Relaxed point defects in TbCaAlTe4 (Pnma)

Each is one defect in a periodic cell, named by the atoms that it adds and removes. Nearby atoms may have rearranged, and its site needn't be the most stable one. Unless it was free, the lattice is the bulk crystal's, which may come from another functional.

Ca in place of one Te atom (Al8Ca9Tb8Te31, charge +2), relaxed in r2SCAN+rVV10:
56
Lattice="0 8.8803 -7.1349 0 8.8803 7.1349 15.4018 0 0" pbc="T T T"
Te 6.224 6.729 -5.257
Te 10.097 9.023 -5.328
Te 6.511 11.173 -5.288
Al 1.451 10.676 -4.579
Tb 7.728 4.47 -3.538
Tb 7.651 8.967 -3.494
Ca 11.65 11.111 -3.514
Ca 3.704 6.419 -3.222
Al 14.056 6.703 -2.787
Te 9.001 2.266 -1.814
Te 8.859 6.733 -1.794
Te 12.861 8.804 -1.778
Te 1.327 11.113 -1.849
Te 8.963 11.173 -1.806
Te 12.845 13.518 -1.781
Te 12.898 4.611 -1.742
Te 1.085 6.737 -1.73
Te 5.134 8.715 -1.744
Te 5.172 13.57 -1.731
Te 1.329 2.293 -1.647
Te 5.35 4.476 -1.606
Al 6.463 6.688 -0.708
Al 6.615 15.597 -0.74
Ca 3.957 11.102 -0.09
Tb 15.371 13.305 -0.122
Tb 15.383 9.01 -0.033
Tb 15.24 0.172 0.054
Ca 3.937 2.268 0.076
Tb 15.377 4.514 0.123
Ca 11.403 6.714 0.071
Ca 3.532 15.533 0.084
Ca 11.467 15.615 0.154
Al 8.954 2.266 0.792
Al 8.96 11.147 0.796
Te 14.216 15.575 1.733
Te 14.214 2.301 1.841
Te 10.183 4.359 1.79
Te 14.084 6.796 1.756
Te 2.483 9.115 1.812
Te 10.187 9.069 1.817
Te 6.505 11.17 1.808
Te 14.245 11.217 1.798
Te 2.473 13.243 1.836
Te 10.16 13.27 1.77
Te 2.465 4.249 1.859
Te 6.398 6.74 1.89
Al 1.217 11.104 2.892
Ca 3.643 6.674 3.338
Tb 7.734 4.506 3.561
Tb 7.705 8.972 3.566
Ca 11.67 11.214 3.627
Al 13.979 6.744 4.332
Te 8.951 6.741 5.329
Te 1.108 6.816 5.338
Te 5.127 8.732 5.449
Te 12.844 8.849 5.371

Ca in place of one Te atom (Al8Ca9Tb8Te31, charge +4), relaxed in r2SCAN+rVV10:
56
Lattice="0 8.8803 -7.1349 0 8.8803 7.1349 15.4018 0 0" pbc="T T T"
Tb 0.041 8.859 -7.032
Te 14.187 6.643 -5.307
Te 14.275 11.104 -5.319
Te 2.54 9 -5.223
Te 10.173 8.984 -5.249
Te 6.389 6.8 -5.146
Al 1.288 11.1 -4.26
Ca 3.67 6.652 -3.508
Ca 11.813 11.103 -3.422
Tb 7.894 8.661 -3.214
Tb 7.891 13.533 -3.215
Al 14.133 6.636 -2.712
Te 9.055 11.097 -1.81
Te 1.415 2.22 -1.677
Te 12.949 4.532 -1.686
Te 1.175 6.663 -1.685
Te 5.298 8.689 -1.673
Te 12.893 8.728 -1.73
Te 1.277 11.099 -1.67
Te 5.296 13.512 -1.672
Te 12.894 13.476 -1.728
Te 1.176 15.54 -1.685
Te 5.246 4.494 -1.638
Te 8.92 6.449 -1.582
Te 8.921 15.746 -1.585
Al 6.468 6.61 -0.603
Al 6.469 15.588 -0.605
Ca 3.955 11.099 -0.173
Tb 15.379 8.875 0.021
Tb 15.382 13.327 0.021
Tb 0.043 4.465 0.102
Ca 11.559 6.655 0.174
Ca 11.56 15.549 0.173
Ca 3.991 2.221 0.252
Al 9.672 2.219 0.599
Al 9.13 11.1 0.796
Te 6.584 11.096 1.728
Te 14.187 6.681 1.828
Te 10.234 8.997 1.84
Te 14.134 11.101 1.757
Te 10.227 13.21 1.835
Te 2.54 4.321 1.915
Te 10.171 4.337 1.884
Te 2.523 9.068 1.869
Te 2.525 13.13 1.867
Te 6.386 6.518 1.991
Al 1.061 11.101 2.842
Tb 7.736 8.858 3.534
Tb 7.733 13.339 3.532
Ca 3.67 6.668 3.629
Ca 4.132 11.098 3.665
Ca 11.717 11.105 3.724
Al 14.133 6.687 4.423
Te 8.945 11.101 5.318
Te 12.949 8.792 5.445
Te 5.247 8.825 5.498

Ca in place of one Te atom (Al8Ca9Tb8Te31, charge +3, atomic moments summing to 0.3 μB), relaxed in r2SCAN+rVV10:
56
Lattice="0 8.8803 -7.1349 0 8.8803 7.1349 15.4018 0 0" pbc="T T T"
Te 14.228 6.77 -5.395
Te 6.222 6.717 -5.266
Te 10.114 9.014 -5.322
Al 1.195 11.098 -4.358
Tb 7.764 4.481 -3.539
Tb 7.653 8.964 -3.508
Ca 11.609 11.101 -3.474
Ca 3.733 6.392 -3.21
Al 14.053 6.73 -2.781
Te 9.008 2.266 -1.811
Te 12.886 4.622 -1.778
Te 8.878 6.751 -1.801
Te 5.132 8.721 -1.759
Te 12.867 8.821 -1.76
Te 8.937 11.168 -1.802
Te 5.202 13.522 -1.765
Te 12.846 13.481 -1.751
Te 1.092 6.769 -1.744
Te 1.334 11.147 -1.746
Te 1.362 2.26 -1.64
Te 5.402 4.5 -1.6
Al 6.49 6.726 -0.708
Al 6.632 15.557 -0.745
Tb 15.135 0.163 -0.083
Ca 4.023 11.091 -0.054
Ca 4.045 2.292 -0.009
Tb 15.362 4.526 0.018
Tb 15.345 8.984 0.019
Tb 15.33 13.344 -0.034
Ca 3.564 15.41 0.042
Ca 11.389 6.717 0.073
Ca 11.448 15.598 0.167
Al 8.979 2.255 0.791
Al 8.958 11.132 0.795
Te 6.533 2.294 1.839
Te 14.159 2.307 1.793
Te 2.492 4.258 1.794
Te 10.223 4.341 1.782
Te 14.085 6.737 1.751
Te 2.485 9.087 1.792
Te 10.183 9.058 1.816
Te 6.519 11.17 1.84
Te 14.242 11.203 1.839
Te 10.165 13.259 1.753
Te 6.411 6.739 1.888
Te 2.472 13.223 1.868
Al 1.231 11.068 2.892
Ca 3.672 6.682 3.348
Tb 7.774 4.508 3.539
Tb 7.715 8.963 3.581
Ca 11.642 11.217 3.607
Al 13.969 6.685 4.324
Te 8.966 6.73 5.329
Te 1.096 6.803 5.337
Te 12.773 8.797 5.306
Te 5.121 8.689 5.459

Tb in place of one Te atom (Al8Ca8Tb9Te31, charge +1, atomic moments summing to 1 μB), loosely relaxed in r2SCAN+rVV10:
56
Lattice="0 8.8803 -7.1349 0 8.8803 7.1349 15.4018 0 0" pbc="T T T"
Tb 0.166 8.951 -6.963
Te 6.255 6.713 -5.256
Te 10.147 9.011 -5.336
Al 1.394 10.743 -4.575
Tb 7.665 4.457 -3.533
Tb 7.684 8.934 -3.522
Ca 11.692 11.113 -3.523
Ca 3.691 6.638 -3.364
Al 14.081 6.683 -2.785
Te 12.891 4.602 -1.754
Te 8.849 6.685 -1.794
Te 12.865 8.787 -1.789
Te 1.303 11.117 -1.843
Te 8.994 11.152 -1.817
Te 5.152 13.485 -1.841
Te 12.871 13.507 -1.787
Te 1.342 2.292 -1.671
Te 5.21 4.513 -1.681
Te 1.106 6.699 -1.724
Te 5.198 8.768 -1.729
Al 6.426 6.647 -0.752
Al 6.529 15.587 -0.777
Tb 15.384 8.993 -0.052
Ca 3.94 11.094 -0.103
Tb 0.002 13.342 -0.102
Tb 3.599 15.446 -0.005
Ca 3.894 2.141 0.109
Tb 15.358 4.47 0.122
Ca 11.41 6.707 0.066
Ca 11.497 15.611 0.119
Al 8.975 2.233 0.775
Al 8.978 11.15 0.792
Te 14.085 6.779 1.749
Te 14.213 15.556 1.74
Te 6.53 2.264 1.816
Te 14.165 2.251 1.757
Te 2.468 4.259 1.808
Te 10.199 4.334 1.769
Te 2.476 9.099 1.788
Te 10.193 9.056 1.809
Te 6.509 11.144 1.779
Te 14.243 11.207 1.783
Te 2.514 13.249 1.836
Te 10.163 13.256 1.803
Te 6.417 6.702 1.852
Al 1.212 11.086 2.875
Ca 3.658 6.656 3.298
Tb 7.754 4.478 3.538
Tb 7.687 8.942 3.549
Ca 11.696 11.151 3.659
Al 14.004 6.749 4.341
Te 1.166 6.741 5.273
Te 5.092 8.751 5.347
Te 8.983 11.126 5.307
Te 8.901 6.719 5.353
Te 13.022 8.869 5.462

Tb in place of one Te atom (Al8Ca8Tb9Te31, charge +3), relaxed in r2SCAN+rVV10:
56
Lattice="0 8.8803 -7.1349 0 8.8803 7.1349 15.4018 0 0" pbc="T T T"
Te 6.18 6.731 -5.301
Te 10.101 8.993 -5.34
Te 14.25 11.132 -5.277
Al 1.48 10.64 -4.558
Tb 7.696 4.442 -3.53
Tb 7.678 8.977 -3.494
Ca 11.668 11.075 -3.524
Ca 3.66 6.547 -3.261
Al 14.071 6.675 -2.795
Te 8.85 6.707 -1.818
Te 5.169 8.742 -1.752
Te 12.877 8.782 -1.796
Te 1.342 11.1 -1.848
Te 8.976 11.178 -1.817
Te 5.18 13.529 -1.77
Te 12.846 13.515 -1.802
Te 1.355 2.285 -1.652
Te 5.267 4.518 -1.667
Te 12.904 4.593 -1.743
Te 1.086 6.7 -1.706
Al 6.673 15.586 -0.763
Al 6.454 6.676 -0.739
Ca 3.964 11.063 -0.093
Tb 15.348 13.276 -0.137
Ca 11.408 6.714 0.047
Tb 15.383 8.997 -0.046
Tb 3.604 15.367 -0.031
Tb 15.282 0.154 0.065
Ca 3.974 2.258 0.051
Tb 15.37 4.478 0.127
Ca 11.5 15.605 0.165
Al 8.97 2.235 0.776
Al 8.965 11.153 0.79
Te 10.243 4.32 1.744
Te 14.103 6.782 1.75
Te 14.245 15.555 1.723
Te 6.531 2.293 1.838
Te 2.485 9.126 1.816
Te 10.2 9.069 1.796
Te 6.501 11.147 1.794
Te 14.247 11.21 1.799
Te 2.489 13.28 1.81
Te 10.13 13.283 1.775
Te 2.476 4.194 1.852
Te 6.422 6.711 1.867
Al 1.201 11.087 2.903
Ca 3.637 6.647 3.235
Tb 7.825 4.498 3.496
Tb 7.73 8.951 3.52
Ca 11.657 11.217 3.626
Al 13.959 6.744 4.313
Te 8.987 6.732 5.306
Te 1.167 6.788 5.342
Te 8.97 11.119 5.308
Te 5.08 8.658 5.438
Te 12.887 8.853 5.378

Tb in place of one Te atom (Al8Ca8Tb9Te31, charge +5), loosely relaxed in r2SCAN+rVV10:
56
Lattice="0 8.8803 -7.1349 0 8.8803 7.1349 15.4018 0 0" pbc="T T T"
Tb 0.004 8.829 -7.012
Te 14.205 6.62 -5.304
Te 14.289 11.103 -5.303
Te 2.591 9.013 -5.235
Te 10.148 8.983 -5.241
Te 6.372 6.774 -5.104
Al 1.289 11.104 -4.254
Ca 3.674 6.588 -3.475
Ca 11.793 11.101 -3.422
Tb 7.885 8.656 -3.196
Tb 7.884 13.543 -3.193
Al 14.128 6.624 -2.709
Te 9.044 11.098 -1.808
Te 1.38 2.221 -1.699
Te 12.961 4.512 -1.684
Te 1.175 6.654 -1.682
Te 5.265 8.631 -1.663
Te 12.881 8.713 -1.741
Te 1.306 11.099 -1.68
Te 12.88 13.489 -1.739
Te 5.268 13.565 -1.656
Te 1.176 15.547 -1.684
Te 5.27 4.401 -1.568
Te 8.894 6.432 -1.556
Te 8.896 15.767 -1.556
Al 6.456 6.595 -0.558
Al 6.459 15.605 -0.557
Ca 4.002 11.096 -0.21
Tb 15.365 8.881 -0.009
Tb 15.368 13.32 -0.011
Tb 3.764 2.221 0.14
Tb 0.002 4.494 0.123
Ca 11.554 6.635 0.177
Ca 11.556 15.57 0.177
Al 9.642 2.223 0.616
Al 9.174 11.1 0.789
Te 6.62 11.097 1.703
Te 14.149 11.102 1.749
Te 14.201 6.705 1.833
Te 10.259 8.988 1.839
Te 2.543 9.064 1.838
Te 2.548 13.133 1.832
Te 10.255 13.215 1.834
Te 2.592 4.311 1.893
Te 10.152 4.341 1.896
Te 6.375 6.54 2.03
Al 1.098 11.101 2.763
Tb 7.777 8.877 3.531
Tb 7.776 13.321 3.528
Ca 4.183 11.099 3.57
Ca 3.678 6.724 3.661
Ca 11.725 11.104 3.711
Al 14.128 6.699 4.428
Te 8.977 11.103 5.316
Te 12.964 8.813 5.45
Te 5.266 8.916 5.565

Tb in place of one Te atom (Al8Ca8Tb9Te31, charge -1), relaxed in r2SCAN+rVV10:
56
Lattice="0 8.8803 -7.1349 0 8.8803 7.1349 15.4018 0 0" pbc="T T T"
Tb 0.094 8.987 -6.972
Te 10.141 8.999 -5.319
Te 6.251 6.682 -5.126
Al 1.379 10.764 -4.681
Tb 7.641 4.503 -3.506
Tb 7.629 8.875 -3.509
Ca 11.656 11.112 -3.475
Ca 3.742 6.534 -3.282
Al 14.059 6.647 -2.792
Te 5.107 13.449 -1.966
Te 1.292 11.122 -1.883
Te 8.882 6.695 -1.761
Te 12.85 8.764 -1.779
Te 8.943 11.135 -1.813
Te 12.913 13.527 -1.803
Te 12.878 4.571 -1.713
Te 1.082 6.685 -1.746
Te 5.157 8.763 -1.697
Te 1.342 2.265 -1.626
Te 5.236 4.454 -1.588
Al 6.434 6.651 -0.764
Al 6.495 15.599 -0.815
Tb 0.001 9.017 -0.079
Ca 3.91 11.137 -0.141
Tb 0.065 13.388 -0.117
Tb 3.765 15.368 -0.009
Tb 15.393 4.412 0.127
Ca 11.445 6.705 0.116
Ca 11.498 15.618 0.081
Ca 3.845 2.108 0.167
Al 8.986 2.22 0.769
Al 8.964 11.174 0.807
Te 14.153 6.767 1.743
Te 2.486 9.099 1.724
Te 14.261 11.229 1.746
Te 14.192 15.554 1.718
Te 6.539 2.237 1.795
Te 14.108 2.255 1.804
Te 2.479 4.295 1.842
Te 10.193 4.329 1.78
Te 6.43 6.715 1.848
Te 10.162 9.065 1.821
Te 6.491 11.178 1.772
Te 2.524 13.252 1.815
Te 10.165 13.278 1.804
Al 1.231 11.076 2.878
Ca 3.68 6.717 3.283
Tb 7.718 4.46 3.527
Tb 7.623 8.971 3.563
Ca 11.711 11.169 3.617
Al 14.085 6.764 4.352
Te 8.876 6.722 5.327
Te 1.247 6.805 5.322
Te 5.051 8.808 5.296
Te 9 11.134 5.294
Te 13.013 8.881 5.419

Tb in place of one Te atom (Al8Ca8Tb9Te31, charge -3, atomic moments summing to 0.9 μB), relaxed in r2SCAN+rVV10:
56
Lattice="0 8.8803 -7.1349 0 8.8803 7.1349 15.4018 0 0" pbc="T T T"
Tb 0.315 8.971 -6.877
Te 6.336 6.685 -5.292
Te 10.17 9.079 -5.333
Al 1.414 10.837 -4.623
Tb 7.614 4.489 -3.598
Tb 7.61 8.877 -3.603
Ca 11.623 11.188 -3.487
Ca 3.758 6.671 -3.44
Al 14.092 6.678 -2.766
Te 4.866 13.18 -1.992
Te 8.877 6.685 -1.861
Te 12.863 4.597 -1.754
Te 5.167 8.81 -1.765
Te 12.831 8.773 -1.785
Te 1.262 11.08 -1.821
Te 8.911 11.143 -1.828
Te 12.948 13.527 -1.756
Te 5.171 4.502 -1.731
Te 1.112 6.691 -1.721
Te 9.139 15.63 -1.707
Te 1.35 2.288 -1.631
Al 6.458 15.558 -1.359
Al 6.423 6.659 -0.855
Tb 0.113 13.315 -0.075
Tb 15.37 9.016 -0.038
Ca 3.89 11.043 -0.035
Tb 3.904 15.371 -0.029
Tb 15.347 4.419 0.119
Ca 11.365 6.692 0.1
Ca 3.876 2.27 0.189
Ca 11.553 15.626 0.178
Al 8.956 2.301 0.774
Al 8.946 11.091 0.79
Te 14.129 2.233 1.788
Te 6.541 2.337 1.847
Te 2.406 4.417 1.84
Te 10.112 4.404 1.839
Te 6.424 6.703 1.76
Te 14.071 6.757 1.756
Te 2.417 8.998 1.795
Te 6.503 11.064 1.821
Te 14.242 11.217 1.809
Te 2.547 13.225 1.834
Te 10.195 13.186 1.798
Te 14.273 15.553 1.763
Te 10.146 9.005 1.85
Al 1.255 11.08 2.862
Ca 3.823 6.699 3.372
Tb 7.599 4.686 3.718
Tb 7.583 8.743 3.685
Ca 11.658 11.077 3.683
Al 14.106 6.754 4.369
Te 1.243 6.763 5.33
Te 8.932 11.119 5.295
Te 4.929 8.939 5.355
Te 13.133 8.874 5.505

Tb in place of one Te atom (Al8Ca8Tb9Te31, charge +2, atomic moments summing to 0.6 μB), relaxed in r2SCAN+rVV10:
56
Lattice="0 8.8803 -7.1349 0 8.8803 7.1349 15.4018 0 0" pbc="T T T"
Te 6.249 6.724 -5.256
Te 10.125 9.002 -5.34
Te 14.236 11.147 -5.299
Al 1.473 10.639 -4.568
Tb 7.681 4.467 -3.536
Tb 7.675 8.945 -3.51
Ca 11.672 11.09 -3.52
Ca 3.71 6.6 -3.337
Al 14.084 6.683 -2.786
Te 8.851 6.702 -1.793
Te 12.874 8.783 -1.789
Te 1.331 11.103 -1.849
Te 8.981 11.15 -1.818
Te 5.173 13.468 -1.819
Te 12.885 13.491 -1.779
Te 1.338 2.282 -1.665
Te 5.244 4.536 -1.676
Te 12.903 4.601 -1.743
Te 1.113 6.708 -1.731
Te 5.185 8.766 -1.73
Al 6.561 15.587 -0.761
Al 6.441 6.678 -0.733
Ca 3.949 11.071 -0.089
Tb 0.017 13.317 -0.11
Ca 3.972 2.252 0.03
Tb 15.391 8.993 -0.047
Tb 3.67 15.372 -0.023
Tb 15.282 0.151 0.056
Tb 15.387 4.487 0.113
Ca 11.408 6.714 0.066
Ca 11.483 15.59 0.139
Al 8.973 2.237 0.776
Al 8.962 11.148 0.79
Te 14.232 15.563 1.731
Te 6.532 2.277 1.828
Te 2.478 4.195 1.839
Te 10.225 4.329 1.766
Te 14.105 6.773 1.755
Te 2.478 9.104 1.809
Te 10.183 9.063 1.816
Te 6.5 11.152 1.795
Te 14.238 11.213 1.778
Te 2.514 13.247 1.837
Te 10.14 13.272 1.777
Te 6.416 6.706 1.874
Al 1.195 11.082 2.878
Ca 3.642 6.633 3.285
Tb 7.789 4.483 3.527
Tb 7.69 8.956 3.547
Ca 11.661 11.21 3.624
Al 13.995 6.72 4.331
Te 8.912 6.732 5.348
Te 1.174 6.809 5.339
Te 8.972 11.134 5.307
Te 5.062 8.72 5.377
Te 12.885 8.834 5.366

Tb in place of one Te atom (Al8Ca8Tb9Te31, charge +4, atomic moments summing to 0.5 μB), loosely relaxed in r2SCAN+rVV10:
56
Lattice="0 8.8803 -7.1349 0 8.8803 7.1349 15.4018 0 0" pbc="T T T"
Tb 0.025 8.862 -7.021
Te 14.184 6.639 -5.306
Te 14.276 11.109 -5.286
Te 2.581 9.018 -5.236
Te 10.174 8.978 -5.231
Te 6.396 6.751 -5.145
Al 1.293 11.104 -4.251
Tb 7.758 4.462 -3.55
Ca 3.69 6.609 -3.494
Ca 11.794 11.1 -3.389
Tb 7.836 13.496 -3.256
Tb 7.837 8.693 -3.245
Al 14.13 6.609 -2.711
Te 9.025 11.097 -1.797
Te 1.314 2.222 -1.69
Te 12.943 4.513 -1.674
Te 1.18 6.642 -1.697
Te 5.252 8.677 -1.675
Te 12.903 8.711 -1.738
Te 1.317 11.104 -1.67
Te 5.252 13.522 -1.681
Te 12.9 13.49 -1.734
Te 1.178 15.561 -1.694
Te 5.28 4.457 -1.563
Te 8.929 6.519 -1.597
Te 8.932 15.665 -1.606
Al 6.482 6.632 -0.605
Al 6.487 15.561 -0.603
Ca 3.997 11.103 -0.149
Tb 3.78 2.211 0.044
Tb 15.393 8.871 0.004
Tb 15.392 13.334 0.007
Tb 0.03 4.464 0.112
Ca 11.558 6.648 0.174
Ca 11.555 15.562 0.167
Al 9.678 2.218 0.629
Al 9.127 11.107 0.812
Te 14.146 11.103 1.73
Te 14.192 6.689 1.828
Te 10.236 8.999 1.845
Te 2.534 9.059 1.848
Te 6.608 11.094 1.785
Te 10.23 13.217 1.842
Te 2.59 4.301 1.892
Te 10.179 4.34 1.9
Te 2.537 13.144 1.851
Te 6.391 6.56 1.986
Al 1.085 11.101 2.789
Ca 3.685 6.711 3.638
Tb 7.763 8.853 3.585
Ca 4.148 11.1 3.681
Ca 11.738 11.108 3.703
Al 14.13 6.71 4.423
Te 8.998 11.097 5.333
Te 12.947 8.811 5.452
Te 5.277 8.859 5.58

Tb in place of one Te atom (Al8Ca8Tb9Te31, charge -2, atomic moments summing to 1.5 μB), relaxed in r2SCAN+rVV10:
56
Lattice="0 8.8803 -7.1349 0 8.8803 7.1349 15.4018 0 0" pbc="T T T"
Tb 0.31 8.956 -6.878
Te 6.317 6.693 -5.359
Te 10.156 9.078 -5.35
Te 14.152 11.095 -5.331
Al 1.429 10.828 -4.613
Tb 7.623 8.91 -3.618
Ca 3.704 6.686 -3.454
Ca 11.632 11.176 -3.497
Al 14.097 6.675 -2.761
Te 8.854 6.679 -1.898
Te 4.996 13.317 -1.859
Te 5.165 4.521 -1.768
Te 12.867 4.593 -1.753
Te 5.165 8.809 -1.795
Te 12.853 8.783 -1.789
Te 1.312 11.077 -1.819
Te 8.917 11.144 -1.836
Te 12.933 13.513 -1.757
Te 1.111 6.683 -1.699
Te 9.113 15.587 -1.657
Te 1.353 2.287 -1.627
Al 6.47 15.554 -1.389
Al 6.416 6.664 -0.86
Tb 0.093 13.292 -0.083
Tb 15.377 9.01 -0.029
Ca 3.908 11.039 -0.016
Tb 3.767 15.464 0.03
Tb 15.339 4.422 0.134
Ca 11.361 6.704 0.068
Ca 3.875 2.319 0.186
Ca 11.576 15.616 0.2
Al 8.955 2.306 0.759
Al 8.952 11.075 0.783
Te 6.418 6.701 1.744
Te 6.537 2.348 1.837
Te 10.14 4.397 1.81
Te 14.057 6.761 1.757
Te 2.428 9.019 1.817
Te 6.507 11.035 1.814
Te 14.23 11.211 1.806
Te 2.543 13.217 1.829
Te 10.188 13.174 1.792
Te 14.29 15.538 1.77
Te 2.406 4.42 1.87
Te 10.144 8.991 1.851
Al 1.233 11.089 2.873
Ca 3.821 6.703 3.382
Tb 7.617 13.339 3.503
Tb 7.646 4.685 3.666
Tb 7.599 8.719 3.687
Ca 11.656 11.071 3.692
Al 14.076 6.751 4.366
Te 1.225 6.741 5.315
Te 8.915 11.109 5.284
Te 4.95 8.889 5.418
Te 13.121 8.869 5.515

Al in place of one Te atom (Al9Ca8Tb8Te31, charge +1), relaxed in r2SCAN+rVV10:
56
Lattice="0 8.8803 -7.1349 0 8.8803 7.1349 15.4018 0 0" pbc="T T T"
Te 14.06 6.775 -5.424
Te 10.205 8.949 -5.42
Te 6.388 6.655 -5.291
Te 2.34 9.048 -5.276
Te 6.578 11.079 -5.318
Al 0.86 11.103 -4.372
Ca 11.683 11.1 -3.712
Ca 3.717 6.725 -3.625
Tb 7.758 8.858 -3.571
Tb 7.755 13.298 -3.565
Al 14.261 6.833 -2.831
Te 12.913 4.823 -1.883
Te 9.118 11.079 -1.858
Al 15.366 11.105 -1.948
Te 5.175 4.556 -1.779
Te 8.857 6.625 -1.777
Te 5.245 8.755 -1.789
Te 13.235 9.085 -1.836
Te 13.241 13.128 -1.836
Te 5.238 13.41 -1.795
Te 8.856 15.528 -1.766
Te 1.446 2.237 -1.739
Te 1.231 6.857 -1.712
Te 1.23 15.382 -1.726
Al 6.405 6.629 -0.76
Al 6.398 15.533 -0.76
Tb 0.055 4.465 -0.119
Ca 4.114 11.08 -0.083
Ca 11.399 6.767 0.035
Ca 11.41 15.416 0.04
Ca 3.998 2.207 0.069
Tb 0.042 8.876 0.34
Tb 0.065 13.354 0.325
Al 9 2.204 0.756
Al 9.083 11.081 0.757
Te 13.99 2.233 1.292
Te 10.194 4.348 1.707
Te 14.045 6.566 1.715
Te 6.622 11.075 1.74
Te 6.398 6.624 1.845
Te 2.655 9.029 1.776
Te 10.273 9.02 1.847
Te 2.681 13.164 1.756
Te 10.262 13.155 1.834
Te 2.352 4.265 1.855
Te 14.321 11.126 2.037
Al 1.449 11.109 2.825
Ca 3.724 6.577 3.505
Tb 7.695 8.85 3.57
Tb 7.686 13.304 3.567
Ca 11.722 11.1 3.774
Al 14.253 6.506 4.305
Te 12.904 8.509 5.263
Te 8.998 11.081 5.297
Te 5.181 8.734 5.353
Tb 0.052 8.884 7.009

Al in place of one Te atom (Al9Ca8Tb8Te31, charge +3), relaxed in r2SCAN+rVV10:
56
Lattice="0 8.8803 -7.1349 0 8.8803 7.1349 15.4018 0 0" pbc="T T T"
Te 14.023 6.819 -5.379
Te 6.418 6.618 -5.284
Te 2.461 8.991 -5.319
Te 10.152 8.987 -5.346
Al 1.344 11.099 -4.325
Ca 3.779 6.605 -3.63
Tb 7.628 8.892 -3.574
Ca 11.417 11.103 -3.559
Tb 7.799 4.465 -3.513
Al 14.259 6.731 -2.795
Al 14.787 11.099 -2.674
Te 1.339 2.223 -1.779
Te 5.254 4.545 -1.771
Te 12.896 4.761 -1.804
Te 8.845 6.742 -1.764
Te 5.128 8.721 -1.799
Te 13.204 9.036 -1.834
Te 8.902 11.104 -1.793
Te 13.208 13.166 -1.83
Te 5.129 13.483 -1.796
Te 8.848 15.463 -1.765
Te 1.242 6.741 -1.726
Te 1.243 15.47 -1.73
Al 6.397 6.665 -0.744
Al 6.398 15.539 -0.745
Ca 4.024 2.222 -0.055
Tb 0.045 4.418 -0.069
Ca 4.325 11.1 -0.025
Ca 11.28 6.663 0.12
Ca 11.281 15.542 0.122
Tb 0.041 8.652 0.314
Tb 0.047 13.559 0.315
Al 8.973 2.222 0.756
Al 9.066 11.101 0.807
Te 14.119 2.223 1.693
Te 2.633 9.054 1.693
Te 14.351 11.105 1.719
Te 2.641 13.148 1.696
Te 6.535 2.221 1.763
Te 2.461 4.328 1.819
Te 10.151 4.339 1.789
Te 14.022 6.51 1.758
Te 10.318 9.037 1.823
Te 10.322 13.163 1.819
Te 6.417 6.706 1.852
Te 6.657 11.101 1.892
Al 1.39 11.102 2.751
Ca 3.779 6.718 3.503
Tb 7.627 4.433 3.561
Tb 7.797 8.859 3.625
Ca 11.797 11.101 3.677
Al 14.255 6.593 4.344
Te 12.896 8.565 5.335
Te 9.13 11.105 5.311
Te 5.25 8.778 5.365
Tb 0.048 8.909 7.065

Al in place of one Te atom (Al9Ca8Tb8Te31, charge +5), relaxed in r2SCAN+rVV10:
56
Lattice="0 8.8803 -7.1349 0 8.8803 7.1349 15.4018 0 0" pbc="T T T"
Te 10.174 8.965 -5.393
Te 6.541 11.072 -5.356
Te 14.495 10.586 -5.174
Ca 3.996 6.429 -3.659
Al 0.391 12.46 -3.746
Tb 7.679 8.88 -3.571
Ca 11.542 11.044 -3.638
Tb 7.653 13.291 -3.575
Al 13.889 6.497 -3.008
Al 15.246 9.352 -2.993
Te 1.097 7.046 -2.287
Te 13.579 13.165 -2.333
Te 5.128 8.647 -1.85
Te 9.013 11.092 -1.862
Te 5.365 4.479 -1.772
Te 8.913 6.72 -1.818
Te 12.974 8.768 -1.83
Te 1.533 11.005 -1.798
Te 5.134 13.478 -1.817
Te 1.382 2.162 -1.683
Te 12.984 4.477 -1.712
Al 6.478 6.647 -0.78
Al 6.406 15.539 -0.794
Tb 0.313 4.709 -0.387
Ca 4.131 2.282 -0.068
Ca 4.35 11.053 -0.074
Ca 11.198 15.541 0.045
Ca 11.281 6.548 0.119
Tb 0.173 13.295 0.078
Tb 0.084 8.939 0.289
Al 8.974 2.195 0.73
Al 9.086 11.051 0.726
Te 14.155 6.549 1.519
Te 14.013 15.477 1.525
Te 2.644 9.031 1.738
Te 10.299 8.974 1.748
Te 2.671 13.142 1.707
Te 10.378 13.125 1.71
Te 10.182 4.274 1.782
Te 6.476 6.676 1.802
Te 6.691 11.123 1.824
Te 6.519 15.5 1.796
Te 2.33 4.377 1.872
Te 14.347 11.168 1.867
Al 1.454 11.105 2.807
Ca 3.879 6.731 3.455
Tb 7.902 13.326 3.535
Tb 7.773 8.874 3.563
Ca 11.686 11.066 3.584
Al 14.347 6.702 4.102
Te 12.766 8.498 5.099
Te 8.837 6.604 5.29
Te 1.302 6.675 5.337
Te 9.112 11.079 5.285
Te 5.238 8.797 5.373
Tb 15.16 8.778 6.743
